Relaxed structures from a DFT study of B on Ge's site at the coherent twin boundary on (111) in Ge (Fd-3m)

They can include metastable forms, forms that only their symmetry keeps from distorting, and reference structures, such as a clean host or a free molecule. Many lattices were held, and may come from another functional. Learned potentials proposed many of the starting structures, and made any amorphous part.

A periodic cell with the fault and a point defect at one site (1 B and 239 Ge atoms), relaxed in r2SCAN:
240
Lattice="12.0491 -6.9566 0 0 13.9131 0 0 0 32.8123" pbc="T T T"
Ge 10.038 -3.491 0.004
Ge 4.007 0.01 0.005
Ge 8.033 0.001 -0.001
Ge 2.012 3.465 0.005
Ge 10.055 3.482 0.005
Ge 4.017 6.957 -0.001
Ge 8.043 6.967 0.005
Ge 1.995 10.439 0.005
Ge 0.001 0.001 0.298
B 0 0 2.447
Ge 6.02 -3.475 2.453
Ge 10.092 -3.544 2.458
Ge 3.934 -0.011 2.458
Ge 8.033 0 2.454
Ge 1.957 3.412 2.458
Ge 6.029 3.481 2.453
Ge 10.073 3.555 2.458
Ge 8.116 6.946 2.458
Ge 0 6.951 2.453
Ge 4.017 6.956 2.454
Ge 1.977 10.512 2.458
Ge 8.038 -4.64 3.249
Ge 1.762 -1.017 3.163
Ge 0 2.034 3.163
Ge 4.012 2.316 3.25
Ge 10.288 5.939 3.163
Ge 0 9.281 3.249
Ge 10.049 -1.2 3.256
Ge 5.985 -1.145 3.256
Ge 8.065 2.347 3.255
Ge 2 5.756 3.256
Ge 6.065 5.811 3.256
Ge 3.985 9.303 3.255
Ge 1.975 -1.14 5.636
Ge 0 2.28 5.636
Ge 10.075 5.816 5.636
Ge 8.042 -4.642 5.705
Ge 6.019 -1.158 5.708
Ge 10.043 -1.165 5.708
Ge 4.007 2.314 5.705
Ge 8.037 2.323 5.708
Ge 2.007 5.791 5.708
Ge 6.03 5.798 5.708
Ge 0 9.285 5.705
Ge 4.013 9.279 5.708
Ge 10.053 -5.804 6.529
Ge 3.985 -2.301 6.494
Ge 8.029 -2.323 6.528
Ge 1.996 1.152 6.529
Ge 6.023 1.165 6.528
Ge 10.046 1.158 6.528
Ge 0 4.601 6.494
Ge 4.02 4.634 6.528
Ge 8.064 4.656 6.494
Ge 2.003 8.115 6.528
Ge 6.027 8.121 6.528
Ge 0 11.608 6.529
Ge 10.042 -5.798 9.005
Ge 4.003 -2.311 8.982
Ge 8.03 -2.319 9.005
Ge 2.007 1.158 9.005
Ge 6.026 1.162 9.005
Ge 10.042 1.157 9.005
Ge 0 4.622 8.982
Ge 4.019 4.637 9.005
Ge 8.047 4.646 8.982
Ge 2.007 8.113 9.005
Ge 6.023 8.118 9.005
Ge 0 11.596 9.005
Ge 8.034 -4.638 9.832
Ge 2.005 -1.158 9.835
Ge 6.017 -1.161 9.823
Ge 10.046 -1.166 9.823
Ge 0 2.315 9.835
Ge 4.015 2.318 9.832
Ge 8.036 2.326 9.823
Ge 2.003 5.791 9.823
Ge 6.032 5.796 9.823
Ge 10.044 5.799 9.835
Ge 0 9.276 9.832
Ge 4.014 9.283 9.823
Ge 8.033 -4.638 12.288
Ge 2.008 -1.159 12.29
Ge 6.021 -1.161 12.282
Ge 10.044 -1.162 12.282
Ge 0 2.319 12.29
Ge 4.017 2.319 12.288
Ge 8.033 2.323 12.282
Ge 2.005 5.795 12.282
Ge 6.028 5.796 12.282
Ge 10.041 5.797 12.29
Ge 0 9.275 12.288
Ge 4.016 9.279 12.282
Ge 6.024 -3.478 13.11
Ge 10.041 -3.478 13.111
Ge 0 0 13.112
Ge 4.017 0 13.111
Ge 8.033 0 13.1
Ge 2.009 3.478 13.111
Ge 6.025 3.479 13.11
Ge 10.041 3.478 13.111
Ge 0 6.956 13.11
Ge 4.016 6.956 13.1
Ge 8.033 6.957 13.111
Ge 2.008 10.435 13.111
Ge 6.025 -3.478 15.57
Ge 10.041 -3.477 15.57
Ge 0 0 15.571
Ge 4.017 0 15.57
Ge 8.033 0 15.563
Ge 2.009 3.479 15.57
Ge 6.025 3.479 15.57
Ge 10.041 3.478 15.57
Ge 0 6.956 15.57
Ge 4.017 6.957 15.563
Ge 8.033 6.957 15.57
Ge 2.009 10.435 15.57
Ge 10.041 -5.797 16.394
Ge 4.017 -2.319 16.394
Ge 8.033 -2.317 16.392
Ge 2.009 1.16 16.394
Ge 6.026 1.159 16.392
Ge 10.04 1.159 16.392
Ge 0 4.638 16.394
Ge 4.017 4.639 16.392
Ge 8.033 4.638 16.394
Ge 2.01 8.115 16.392
Ge 6.024 8.116 16.392
Ge 0 11.594 16.393
Ge 10.041 -5.797 18.853
Ge 4.017 -2.319 18.853
Ge 8.033 -2.317 18.853
Ge 2.009 1.16 18.853
Ge 6.026 1.159 18.853
Ge 10.041 1.159 18.853
Ge 0 4.638 18.854
Ge 4.017 4.639 18.853
Ge 8.033 4.638 18.853
Ge 2.01 8.116 18.853
Ge 6.024 8.116 18.853
Ge 0.001 11.595 18.853
Ge 8.033 -4.637 19.675
Ge 2.009 -1.159 19.676
Ge 6.025 -1.159 19.678
Ge 10.042 -1.159 19.678
Ge 0 2.32 19.676
Ge 4.017 2.319 19.675
Ge 8.033 2.32 19.678
Ge 2.008 5.798 19.678
Ge 6.025 5.797 19.678
Ge 10.041 5.797 19.676
Ge 0.001 9.275 19.675
Ge 4.017 9.276 19.678
Ge 8.034 -4.638 22.132
Ge 2.009 -1.159 22.133
Ge 6.025 -1.16 22.135
Ge 10.043 -1.159 22.135
Ge 0.001 2.319 22.133
Ge 4.017 2.319 22.132
Ge 8.033 2.32 22.135
Ge 2.008 5.798 22.135
Ge 6.025 5.796 22.135
Ge 10.042 5.797 22.133
Ge 0.001 9.276 22.132
Ge 4.018 9.276 22.135
Ge 6.028 -3.479 22.965
Ge 10.041 -3.479 22.962
Ge 0.001 0 22.96
Ge 4.016 0.001 22.962
Ge 8.033 0 22.96
Ge 2.009 3.478 22.962
Ge 6.023 3.477 22.965
Ge 10.042 3.479 22.961
Ge 0.001 6.96 22.965
Ge 4.017 6.957 22.96
Ge 8.034 6.957 22.961
Ge 2.008 10.435 22.961
Ge 6.031 -3.481 25.447
Ge 10.043 -3.48 25.441
Ge 0.001 0 25.438
Ge 4.015 0 25.441
Ge 8.033 0 25.439
Ge 2.008 3.477 25.442
Ge 6.019 3.475 25.447
Ge 10.042 3.481 25.441
Ge 0.001 6.964 25.447
Ge 4.017 6.957 25.439
Ge 8.035 6.956 25.441
Ge 2.008 10.437 25.441
Ge 8.041 -4.642 26.281
Ge 2.007 -1.158 26.27
Ge 6.025 -1.159 26.266
Ge 10.042 -1.159 26.266
Ge 0.001 2.317 26.27
Ge 4.009 2.315 26.281
Ge 8.033 2.32 26.266
Ge 2.008 5.798 26.266
Ge 6.025 5.797 26.266
Ge 10.043 5.798 26.27
Ge 0.001 9.285 26.281
Ge 4.017 9.276 26.266
Ge 8.051 -4.647 28.743
Ge 2.004 -1.156 28.727
Ge 6.025 -1.16 28.721
Ge 10.043 -1.159 28.721
Ge 0.001 2.314 28.727
Ge 4 2.31 28.744
Ge 8.032 2.321 28.721
Ge 2.007 5.798 28.721
Ge 6.026 5.796 28.721
Ge 10.046 5.8 28.727
Ge 0.001 9.295 28.743
Ge 4.018 9.277 28.721
Ge 4.014 -2.317 29.543
Ge 8.035 -2.319 29.542
Ge 6.024 1.159 29.542
Ge 10.042 1.162 29.542
Ge 0.001 4.635 29.543
Ge 4.016 4.637 29.542
Ge 8.036 4.64 29.542
Ge 2.009 8.118 29.542
Ge 6.027 8.116 29.542
Ge 10.062 -5.809 29.584
Ge 1.988 1.148 29.584
Ge 0.001 11.618 29.584
Ge 4.007 -2.313 32
Ge 8.035 -2.321 31.998
Ge 6.022 1.159 31.998
Ge 10.042 1.163 31.998
Ge 0 4.627 32
Ge 4.015 4.636 31.998
Ge 8.043 4.644 32
Ge 2.008 8.119 31.998
Ge 6.028 8.116 31.998
Ge 10.095 -5.828 32.054
Ge 1.955 1.129 32.054
Ge 0.001 11.657 32.054
Ge 6.019 -3.474 32.809
Ge 6.031 3.482 32.809
Ge 0.001 6.95 32.809

A periodic cell with the fault and a point defect at one site (1 B and 239 Ge atoms), relaxed in r2SCAN:
240
Lattice="12.0491 -6.9566 0 0 13.9131 0 0 0 32.8123" pbc="T T T"
Ge 0.001 0 2.142
Ge 6.031 -3.482 2.442
Ge 10.055 -3.482 2.433
Ge 4.007 -0.01 2.433
Ge 8.033 0 2.44
Ge 1.996 3.474 2.433
Ge 6.02 3.475 2.442
Ge 10.038 3.492 2.433
Ge 8.044 6.947 2.433
Ge 0.001 6.963 2.442
Ge 4.017 6.956 2.44
Ge 2.012 10.448 2.433
Ge 1.956 -1.129 3.197
Ge 0.001 2.257 3.197
Ge 10.095 5.828 3.197
Ge 8.044 -4.644 3.251
Ge 6.022 -1.159 3.253
Ge 10.042 -1.163 3.253
Ge 4.008 2.313 3.25
Ge 8.036 2.321 3.253
Ge 2.008 5.794 3.253
Ge 6.029 5.798 3.253
Ge 0.001 9.287 3.251
Ge 4.015 9.277 3.253
Ge 8.035 -4.639 5.705
Ge 6.023 -1.158 5.706
Ge 10.041 -1.161 5.706
Ge 1.988 -1.147 5.665
Ge 0 2.295 5.665
Ge 4.014 2.318 5.705
Ge 8.035 2.32 5.706
Ge 2.009 5.795 5.706
Ge 6.027 5.799 5.706
Ge 10.062 5.809 5.665
Ge 0 9.279 5.705
Ge 4.015 9.276 5.706
Ge 10.046 -5.799 6.527
Ge 3.999 -2.309 6.509
Ge 8.031 -2.321 6.532
Ge 2.004 1.157 6.527
Ge 6.024 1.162 6.532
Ge 10.044 1.159 6.532
Ge 0 4.618 6.509
Ge 4.018 4.636 6.532
Ge 8.05 4.648 6.509
Ge 2.006 8.116 6.532
Ge 6.025 8.119 6.532
Ge 0 11.6 6.527
Ge 10.042 -5.797 9.006
Ge 4.008 -2.314 8.994
Ge 8.031 -2.318 9.01
Ge 2.006 1.159 9.006
Ge 6.025 1.161 9.01
Ge 10.041 1.159 9.01
Ge 0 4.63 8.994
Ge 4.017 4.638 9.01
Ge 8.04 4.642 8.994
Ge 2.007 8.115 9.01
Ge 6.024 8.118 9.01
Ge -0.001 11.597 9.006
Ge 8.034 -4.638 9.835
Ge 2.006 -1.158 9.836
Ge 6.019 -1.16 9.831
Ge 10.044 -1.162 9.831
Ge 0 2.318 9.836
Ge 4.015 2.319 9.835
Ge 8.034 2.324 9.831
Ge 2.005 5.794 9.831
Ge 6.029 5.797 9.831
Ge 10.042 5.799 9.836
Ge 0 9.278 9.835
Ge 4.014 9.281 9.831
Ge 8.032 -4.637 12.292
Ge 2.007 -1.159 12.292
Ge 6.022 -1.16 12.289
Ge 10.042 -1.16 12.288
Ge -0.001 2.32 12.292
Ge 4.015 2.319 12.292
Ge 8.032 2.322 12.289
Ge 2.005 5.797 12.289
Ge 6.026 5.797 12.289
Ge 10.04 5.798 12.292
Ge -0.001 9.276 12.292
Ge 4.015 9.278 12.289
Ge 6.024 -3.478 13.114
Ge 10.04 -3.478 13.114
Ge -0.001 0.001 13.115
Ge 4.015 0.001 13.114
Ge 8.032 0.001 13.108
Ge 2.007 3.479 13.114
Ge 6.024 3.479 13.114
Ge 10.04 3.479 13.114
Ge -0.001 6.957 13.114
Ge 4.016 6.957 13.108
Ge 8.032 6.957 13.114
Ge 2.007 10.436 13.114
Ge 6.025 -3.478 15.574
Ge 10.041 -3.478 15.574
Ge 0 0 15.574
Ge 4.016 0 15.574
Ge 8.032 0 15.569
Ge 2.008 3.479 15.574
Ge 6.024 3.478 15.574
Ge 10.04 3.479 15.574
Ge -0.001 6.958 15.574
Ge 4.016 6.957 15.569
Ge 8.032 6.957 15.574
Ge 2.008 10.435 15.574
Ge 10.04 -5.797 16.397
Ge 4.016 -2.319 16.397
Ge 8.033 -2.317 16.397
Ge 2.008 1.16 16.397
Ge 6.025 1.159 16.397
Ge 10.039 1.16 16.397
Ge 0 4.639 16.397
Ge 4.016 4.639 16.397
Ge 8.032 4.638 16.397
Ge 2.009 8.116 16.397
Ge 6.023 8.116 16.397
Ge 0 11.594 16.397
Ge 10.041 -5.797 18.856
Ge 4.017 -2.319 18.857
Ge 8.033 -2.318 18.857
Ge 2.008 1.159 18.857
Ge 6.025 1.158 18.857
Ge 10.04 1.16 18.857
Ge 0 4.639 18.857
Ge 4.015 4.639 18.857
Ge 8.032 4.637 18.857
Ge 2.009 8.116 18.857
Ge 6.024 8.115 18.857
Ge 0 11.595 18.857
Ge 8.033 -4.638 19.678
Ge 2.009 -1.16 19.679
Ge 6.025 -1.161 19.682
Ge 10.042 -1.158 19.682
Ge 0 2.32 19.679
Ge 4.016 2.319 19.678
Ge 8.031 2.319 19.682
Ge 2.007 5.798 19.682
Ge 6.024 5.796 19.682
Ge 10.04 5.797 19.679
Ge 0 9.276 19.678
Ge 4.017 9.276 19.682
Ge 8.034 -4.639 22.135
Ge 2.009 -1.16 22.136
Ge 6.025 -1.162 22.139
Ge 10.043 -1.158 22.139
Ge 0 2.319 22.135
Ge 4.015 2.318 22.135
Ge 8.031 2.32 22.139
Ge 2.006 5.799 22.139
Ge 6.024 5.794 22.139
Ge 10.04 5.797 22.135
Ge 0 9.277 22.135
Ge 4.019 9.276 22.139
Ge 6.03 -3.481 22.971
Ge 10.041 -3.478 22.964
Ge 0 0 22.96
Ge 4.017 0 22.964
Ge 8.033 0 22.964
Ge 2.008 3.478 22.964
Ge 6.02 3.475 22.971
Ge 10.041 3.478 22.964
Ge 0 6.962 22.971
Ge 4.017 6.956 22.964
Ge 8.033 6.956 22.964
Ge 2.009 10.434 22.964
Ge 10.044 -3.479 25.444
Ge 0.001 0 25.438
Ge 4.015 -0.002 25.444
Ge 8.033 0 25.442
Ge 2.006 3.477 25.444
Ge 10.041 3.48 25.444
Ge 4.017 6.956 25.442
Ge 8.035 6.954 25.444
Ge 2.01 10.437 25.444
Ge 6.037 -3.485 25.454
Ge 6.013 3.471 25.454
Ge 0.001 6.97 25.454
Ge 8.048 -4.647 26.291
Ge 2.007 -1.159 26.269
Ge 6.026 -1.162 26.269
Ge 10.043 -1.158 26.269
Ge 0 2.317 26.27
Ge 4.002 2.31 26.291
Ge 8.031 2.319 26.269
Ge 2.007 5.799 26.269
Ge 6.024 5.795 26.269
Ge 10.043 5.798 26.269
Ge 0.001 9.292 26.291
Ge 4.019 9.275 26.269
Ge 1.997 -1.153 28.723
Ge 6.025 -1.164 28.724
Ge 10.046 -1.158 28.724
Ge 0.001 2.304 28.723
Ge 8.03 2.321 28.724
Ge 2.005 5.798 28.724
Ge 6.026 5.792 28.724
Ge 10.054 5.804 28.723
Ge 4.021 9.278 28.724
Ge 8.065 -4.656 28.757
Ge 3.985 2.3 28.757
Ge 0.001 9.311 28.757
Ge 4.009 -2.315 29.541
Ge 8.038 -2.324 29.54
Ge 6.019 1.158 29.54
Ge 10.044 1.165 29.539
Ge 0.001 4.628 29.541
Ge 4.013 4.632 29.54
Ge 8.042 4.642 29.541
Ge 2.007 8.121 29.539
Ge 6.032 8.114 29.539
Ge 10.076 -5.817 29.612
Ge 1.975 1.139 29.612
Ge 0.001 11.633 29.612
Ge 4.013 -2.317 31.999
Ge 8.066 -2.347 31.995
Ge 5.985 1.145 31.994
Ge 10.05 1.201 31.994
Ge 0.001 4.632 31.999
Ge 3.986 4.609 31.995
Ge 8.038 4.64 31.999
Ge 6.066 8.102 31.994
Ge 2.001 8.157 31.994
Ge 10.29 -5.94 32.088
Ge 1.762 1.016 32.087
Ge 0.001 11.879 32.087
Ge 10.074 -3.556 32.792
Ge 6.03 -3.482 32.798
B 0.001 -0.001 32.805
Ge 3.934 0.01 32.792
Ge 8.034 0 32.797
Ge 1.977 3.4 32.792
Ge 6.021 3.475 32.798
Ge 10.093 3.544 32.792
Ge 0.001 6.961 32.798
Ge 4.017 6.956 32.797
Ge 8.117 6.967 32.792
Ge 1.958 10.501 32.792
